Relaxed crystal structures

TiMn (Pm-3m), no spin, relaxed in r2SCAN:
{"group": "Pm-3m", "cell": {"a": 2.961}, "sites": [["Ti", "1a", 0, 0, 0], ["Mn", "1b", 0.5, 0.5, 0.5]]}

TiMn (Pm-3m), relaxed in revTPSS:
{"group": "Pm-3m", "cell": {"a": 2.964}, "sites": [["Ti", "1a", 0, 0, 0], ["Mn", "1b", 0.5, 0.5, 0.5]]}
